Relaxed structures: C2/m Hf2Te(001) on Fddd TiSi2(111)

3 cells of Hf2Te(001) on 4 of TiSi2(111), with [130] along [1-21]; the film is strained by +4.8% and +1.1% in the plane and −2.1% along its normal. The learned potential PET-MAD placed the film on the substrate, for up to three pairs of terminations. DFT then relaxed up to 6 Å on each side of the interface, with the rest of the substrate held and the rest of the film rigid, and the same atoms of each slab alone.

The interface (48 Hf, 64 Si, 24 Te and 32 Ti atoms), relaxed in r2SCAN+rVV10:
168
Lattice="8.3134 -4.729 0 2.399 9.4581 0 0 0 48" pbc="T T F"
Si 2.395 -0.76 7.407
Si 7.151 -0.76 7.407
Si 3.594 3.969 7.407
Si 8.351 3.969 7.407
Si 8.448 -2.696 7.985
Si 4.891 2.034 7.985
Si 9.648 2.034 7.985
Si 6.091 6.763 7.985
Ti 4.818 -0.42 8.33
Ti 1.262 4.309 8.33
Ti 6.018 4.309 8.33
Ti 2.461 9.039 8.33
Ti 5.993 -3.191 9.13
Ti 2.436 1.538 9.13
Ti 7.193 1.538 9.13
Ti 3.636 6.267 9.13
Si 2.482 -0.974 9.741
Si 7.238 -0.974 9.741
Si 3.681 3.755 9.741
Si 8.438 3.755 9.741
Si 8.402 -3.79 10.472
Si 4.845 0.939 10.472
Si 9.602 0.939 10.472
Si 6.045 5.668 10.472
Si 4.775 -1.561 10.744
Si 1.218 3.168 10.744
Si 5.975 3.168 10.744
Si 2.418 7.897 10.744
Si 2.374 0.414 11.718
Si 7.13 0.414 11.718
Si 3.574 5.144 11.718
Si 8.33 5.144 11.718
Ti 7.188 -2.147 12.028
Ti 3.631 2.582 12.028
Ti 8.388 2.582 12.028
Ti 4.831 7.311 12.028
Ti 4.798 -0.218 12.934
Ti 1.241 4.511 12.934
Ti 5.998 4.511 12.934
Ti 2.441 9.24 12.934
Si 4.819 -2.74 13.259
Si 1.262 1.989 13.259
Si 6.018 1.989 13.259
Si 2.461 6.718 13.259
Si 2.441 -0.826 14.188
Si 7.197 -0.826 14.188
Si 3.64 3.903 14.188
Si 8.397 3.903 14.188
Si 7.135 -3.327 14.469
Si 3.578 1.402 14.469
Si 8.334 1.402 14.469
Si 4.777 6.131 14.469
Si 4.757 -1.414 15.398
Si 1.2 3.315 15.398
Si 5.956 3.315 15.398
Si 2.399 8.044 15.398
Ti 1.22 0.793 15.722
Ti 5.977 0.793 15.722
Ti 2.42 5.522 15.722
Ti 7.176 5.522 15.722
Ti 7.13 -1.994 16.634
Ti 3.577 2.721 16.641
Ti 8.334 2.725 16.63
Ti 4.772 7.44 16.635
Si 3.623 0.164 16.928
Si 9.58 4.904 16.904
Si 8.383 0.196 16.985
Si 4.823 4.908 16.96
Si 4.755 -2.58 17.924
Si 1.241 2.133 17.902
Si 6.014 2.122 17.917
Si 2.429 6.886 17.917
Si 1.169 -0.372 18.163
Si 5.942 -0.4 18.245
Si 2.366 4.345 18.194
Si 7.137 4.342 18.197
Si 7.077 -3.19 18.848
Si 3.597 1.529 18.896
Si 4.736 6.275 19.005
Si 8.335 1.564 19.077
Ti 3.524 -0.951 19.513
Ti 8.33 -1.01 19.505
Ti 4.795 3.738 19.538
Ti 9.523 3.821 19.539
Ti 1.228 0.964 20.317
Ti 2.33 5.7 20.32
Ti 5.991 0.904 20.375
Ti 7.079 5.622 20.39
Si 7.228 3.078 20.641
Si 3.561 7.921 20.578
Si 2.342 3.275 20.719
Si 7.199 -3.088 21.131
Si 3.661 1.319 21.222
Si 5.367 -1.475 21.257
Si 4.628 5.766 21.408
Si 8.345 0.848 21.515
Hf 7.048 -1.025 23.243
Hf 2.151 5.133 23.214
Hf 6.027 6.918 23.349
Te 1.329 2.397 23.663
Te 4.912 4.021 23.691
Te 8.49 5.485 23.681
Te 4.428 0.102 24.227
Te 3.273 7.821 24.182
Te 7.983 1.634 24.325
Hf 8.167 -3.793 25.723
Hf 3.401 2.579 25.744
Hf 6.972 4.141 25.768
Hf 5.416 -2.244 26.062
Hf 8.943 -0.692 26.092
Hf 4.235 5.616 26.124
Hf 2.665 -0.808 26.418
Hf 6.212 0.759 26.439
Hf 9.818 2.337 26.442
Hf 1.688 1.647 28.007
Hf 5.259 3.224 28.007
Hf 8.83 4.8 28.007
Hf 7.239 -1.609 28.345
Hf 2.497 4.696 28.345
Hf 6.068 6.273 28.345
Hf 4.471 -0.137 28.766
Hf 8.042 1.439 28.766
Hf 3.299 7.744 28.766
Te 8.233 -3.923 30.219
Te 3.491 2.382 30.219
Te 7.062 3.958 30.219
Hf 5.612 -2.751 30.841
Hf 9.182 -1.174 30.841
Hf 4.44 5.131 30.841
Te 2.966 -1.538 30.861
Te 6.536 0.039 30.861
Te 1.794 6.344 30.861
Te 1.346 2.404 33.434
Te 4.917 3.98 33.434
Te 8.487 5.556 33.434
Hf 7.009 -1.114 33.456
Hf 2.267 5.191 33.456
Hf 5.838 6.767 33.456
Te 4.391 0.059 34.074
Te 7.961 1.636 34.074
Te 3.219 7.941 34.074
Hf 8.156 -3.734 35.527
Hf 3.414 2.572 35.527
Hf 6.984 4.148 35.527
Hf 5.384 -2.262 35.951
Hf 8.954 -0.686 35.951
Hf 4.212 5.62 35.951
Hf 2.622 -0.791 36.287
Hf 6.193 0.786 36.287
Hf 9.764 2.362 36.287
Hf 1.704 1.575 37.849
Hf 5.275 3.151 37.849
Hf 8.846 4.727 37.849
Hf 7.265 -1.695 38.136
Hf 2.522 4.61 38.136
Hf 6.093 6.186 38.136
Hf 4.489 -0.175 38.605
Hf 8.06 1.401 38.605
Hf 3.317 7.707 38.605
Te 8.266 -4.009 40.133
Te 3.523 2.296 40.133
Te 7.094 3.872 40.133
Hf 5.623 -2.81 40.348
Hf 9.194 -1.234 40.348
Hf 4.451 5.071 40.348
Te 3.014 -1.697 40.762
Te 6.585 -0.12 40.762
Te 1.842 6.185 40.762

The strained slab of C2/m Hf2Te(001) alone (48 Hf and 24 Te atoms), relaxed in r2SCAN+rVV10:
72
Lattice="8.3134 -4.729 0 2.399 9.4581 0 0 0 30.24" pbc="T T F"
Te 1.329 2.508 6.528
Te 4.899 4.084 6.528
Te 8.47 5.661 6.528
Hf 7.025 -1.086 6.932
Hf 2.283 5.219 6.932
Hf 5.852 6.795 6.932
Te 4.383 0.115 7.134
Te 7.953 1.692 7.133
Te 3.21 7.998 7.133
Hf 8.16 -3.724 8.661
Hf 3.418 2.581 8.661
Hf 6.989 4.157 8.661
Hf 5.382 -2.197 9.12
Hf 8.954 -0.62 9.12
Hf 4.21 5.685 9.12
Hf 2.641 -0.76 9.4
Hf 6.212 0.817 9.4
Hf 9.783 2.393 9.4
Hf 1.705 1.64 10.98
Hf 5.276 3.216 10.98
Hf 8.847 4.793 10.98
Hf 7.256 -1.616 11.319
Hf 2.514 4.689 11.319
Hf 6.085 6.266 11.319
Hf 4.488 -0.145 11.739
Hf 8.058 1.432 11.739
Hf 3.316 7.737 11.739
Te 8.25 -3.93 13.192
Te 3.508 2.375 13.192
Te 7.079 3.951 13.192
Hf 5.628 -2.758 13.814
Te 2.982 -1.545 13.834
Hf 9.199 -1.181 13.814
Te 6.553 0.031 13.834
Hf 4.457 5.124 13.814
Te 1.811 6.337 13.834
Hf 7.026 -1.122 16.429
Te 1.363 2.397 16.408
Te 4.933 3.973 16.408
Hf 2.283 5.184 16.429
Te 8.504 5.549 16.408
Hf 5.854 6.76 16.429
Te 4.407 0.052 17.047
Te 7.978 1.628 17.047
Te 3.236 7.934 17.047
Hf 8.173 -3.741 18.5
Hf 3.431 2.565 18.5
Hf 7.001 4.141 18.5
Hf 5.4 -2.269 18.924
Hf 8.971 -0.693 18.924
Hf 4.229 5.612 18.924
Hf 2.639 -0.798 19.26
Hf 6.21 0.778 19.26
Hf 9.78 2.355 19.26
Hf 1.721 1.567 20.822
Hf 5.292 3.144 20.822
Hf 8.863 4.72 20.822
Hf 7.282 -1.703 21.109
Hf 2.539 4.603 21.109
Hf 6.11 6.179 21.109
Hf 4.506 -0.182 21.578
Hf 8.077 1.394 21.578
Hf 3.334 7.7 21.578
Te 8.283 -4.017 23.106
Te 3.54 2.289 23.106
Te 7.111 3.865 23.106
Hf 5.64 -2.818 23.322
Hf 0.897 3.488 23.322
Hf 4.468 5.064 23.322
Te 3.031 -1.704 23.735
Te 6.601 -0.128 23.735
Te 1.859 6.178 23.735
